Relaxed crystal structures

TaW8Sb15O48 (P1), relaxed in r2SCANh:
{"group": "P1", "cell": {"a": 11.017, "b": 9.885, "c": 9.349, "alpha": 92.04, "beta": 95.29, "gamma": 89.88}, "sites": [["W", "1a", 0.111, 0.979, 0.501], ["W", "1a", 0.6115, 0.9904, 0.5], ["W", "1a", 0.1085, 0.4927, 0.4941], ["W", "1a", 0.6146, 0.483, 0.5045], ["W", "1a", 0.3521, 0.2481, 0.4915], ["W", "1a", 0.8675, 0.2393, 0.5076], ["W", "1a", 0.3657, 0.7394, 0.5048], ["W", "1a", 0.8582, 0.7422, 0.5075], ["Sb", "1a", 0.0538, 0.2592, 0.1521], ["Sb", "1a", 0.5423, 0.2577, 0.1695], ["Sb", "1a", 0.0429, 0.7503, 0.1524], ["Sb", "1a", 0.5479, 0.7482, 0.16], ["Sb", "1a", 0.4556, 0.0239, 0.8092], ["Sb", "1a", 0.9272, 0.0257, 0.8271], ["Sb", "1a", 0.4518, 0.5187, 0.8091], ["Sb", "1a", 0.9345, 0.5223, 0.8245], ["Ta", "1a", 0.2028, 0.1813, 0.8487], ["Sb", "1a", 0.6872, 0.2258, 0.8501], ["Sb", "1a", 0.1923, 0.711, 0.8246], ["Sb", "1a", 0.6917, 0.7196, 0.8411], ["Sb", "1a", 0.2932, 0.4805, 0.1255], ["Sb", "1a", 0.8019, 0.4534, 0.1849], ["Sb", "1a", 0.3029, 0.9518, 0.1803], ["Sb", "1a", 0.8004, 0.9587, 0.1818], ["O", "1a", -0.0049, 0.3605, 0.558], ["O", "1a", 0.4904, 0.3626, 0.5623], ["O", "1a", -0.0043, 0.8598, 0.5655], ["O", "1a", 0.4923, 0.8605, 0.5697], ["O", "1a", 0.4715, 0.1092, 0.4719], ["O", "1a", 0.9766, 0.105, 0.4577], ["O", "1a", 0.4752, 0.6085, 0.4573], ["O", "1a", 0.974, 0.6092, 0.4517], ["O", "1a", 0.0407, 0.16, 0.9328], ["O", "1a", 0.5441, 0.1526, 0.9495], ["O", "1a", 0.048, 0.6494, 0.9421], ["O", "1a", 0.5472, 0.6522, 0.9428], ["O", "1a", 0.4376, 0.3901, 0.0667], ["O", "1a", 0.934, 0.3855, 0.0699], ["O", "1a", 0.4348, 0.8782, 0.0726], ["O", "1a", 0.9344, 0.8918, 0.0708], ["O", "1a", 0.1003, 0.4161, 0.31], ["O", "1a", 0.5989, 0.4148, 0.3183], ["O", "1a", 0.1003, 0.9134, 0.32], ["O", "1a", 0.5941, 0.9146, 0.3215], ["O", "1a", 0.3479, 0.1851, 0.7346], ["O", "1a", 0.865, 0.1738, 0.6973], ["O", "1a", 0.3648, 0.6673, 0.7013], ["O", "1a", 0.8693, 0.6734, 0.6979], ["O", "1a", 0.1196, 0.0752, 0.7031], ["O", "1a", 0.6076, 0.069, 0.7096], ["O", "1a", 0.1141, 0.5637, 0.695], ["O", "1a", 0.6118, 0.5673, 0.7015], ["O", "1a", 0.3428, 0.3009, 0.3143], ["O", "1a", 0.847, 0.3011, 0.3187], ["O", "1a", 0.3485, 0.8021, 0.3213], ["O", "1a", 0.8451, 0.8099, 0.3228], ["O", "1a", 0.1878, 0.3316, 0.0245], ["O", "1a", 0.6854, 0.3268, 0.0759], ["O", "1a", 0.1878, 0.8244, 0.0756], ["O", "1a", 0.6873, 0.8296, 0.0739], ["O", "1a", 0.2818, 0.0612, 0.9585], ["O", "1a", 0.7944, 0.0895, 0.9447], ["O", "1a", 0.2975, 0.5745, 0.9359], ["O", "1a", 0.7982, 0.5865, 0.9412], ["O", "1a", 0.228, 0.1173, 0.4646], ["O", "1a", 0.7224, 0.1187, 0.459], ["O", "1a", 0.226, 0.6194, 0.4559], ["O", "1a", 0.7236, 0.6185, 0.4589], ["O", "1a", 0.2427, 0.3732, 0.5652], ["O", "1a", 0.7443, 0.373, 0.5641], ["O", "1a", 0.2447, 0.8704, 0.5684], ["O", "1a", 0.7412, 0.8755, 0.5684]]}
